Relaxed crystal structures

Tl2Te2O5 (P21/c), relaxed in r2SCAN+rVV10:
{"group": "P2_1/c", "cell": {"a": 7.089, "b": 12.042, "c": 8.392, "beta": 115.87}, "sites": [["Tl", "4e", 0.009, 0.2125, 0.2773], ["Tl", "4e", 0.273, 0.5544, 0.0121], ["Te", "4e", 0.2823, 0.0297, 0.0036], ["Te", "4e", 0.4443, 0.2044, 0.7111], ["O", "4e", 0.2197, 0.173, 0.0956], ["O", "4e", 0.2272, 0.1274, 0.7376], ["O", "4e", 0.3814, 0.1548, 0.4811], ["O", "4e", 0.3764, 0.5462, 0.729], ["O", "4e", 0.4445, 0.5937, 0.4263]]}

Sr2La2O5 (Cmce), relaxed in r2SCAN+rVV10:
{"group": "Cmce", "cell": {"a": 12.237, "b": 6.79, "c": 6.827}, "sites": [["Sr", "8d", 0.2062, 0, 0], ["La", "8f", 0, 0.1663, 0.6662], ["O", "4a", 0, 0, 0], ["O", "16g", 0.1302, 0.1584, 0.3479]]}

Sr2La2O5 (Cmcm), relaxed in r2SCAN+rVV10:
{"group": "Cmcm", "cell": {"a": 3.523, "b": 11.9, "c": 14.845}, "sites": [["Sr", "4a", 0, 0, 0], ["Sr", "4c", 0, 0.5114, 0.25], ["La", "8f", 0, 0.2628, 0.1157], ["O", "4c", 0, 0.1572, 0.25], ["O", "8f", 0, 0.3521, 0.5436], ["O", "8f", 0, 0.1028, 0.6445]]}

K2Zr2O5 (Pnna), relaxed in r2SCAN+rVV10:
{"group": "Pnna", "cell": {"a": 5.833, "b": 10.788, "c": 8.651}, "sites": [["K", "8e", 0.0655, 0.1673, 0.0749], ["Zr", "8e", 0.0316, 0.0763, 0.6613], ["O", "4c", 0.25, 0, 0.2414], ["O", "4c", 0.25, 0, 0.8278], ["O", "4d", 0.4889, 0.25, 0.25], ["O", "8e", 0.1267, 0.6067, 0.9481]]}

K2Zr2O5 (Pnna), relaxed in r2SCAN:
{"group": "Pnna", "cell": {"a": 5.854, "b": 10.798, "c": 8.729}, "sites": [["K", "8e", 0.0653, 0.1667, 0.0757], ["Zr", "8e", 0.0315, 0.0764, 0.6603], ["O", "4c", 0.25, 0, 0.2435], ["O", "4c", 0.25, 0, 0.8247], ["O", "4d", 0.4909, 0.25, 0.25], ["O", "8e", 0.1268, 0.6065, 0.949]]}

La2Zn2O5 (Pnma), relaxed in r2SCAN+rVV10:
{"group": "Pnma", "cell": {"a": 5.504, "b": 15.824, "c": 5.666}, "sites": [["La", "8d", 0.024, 0.1127, 0.4879], ["Zn", "4a", 0, 0, 0], ["Zn", "4c", 0.0429, 0.25, 0.9484], ["O", "4c", 0.4013, 0.25, 0.8795], ["O", "8d", 0.034, 0.6411, 0.9208], ["O", "8d", 0.2201, 0.5169, 0.2819]]}
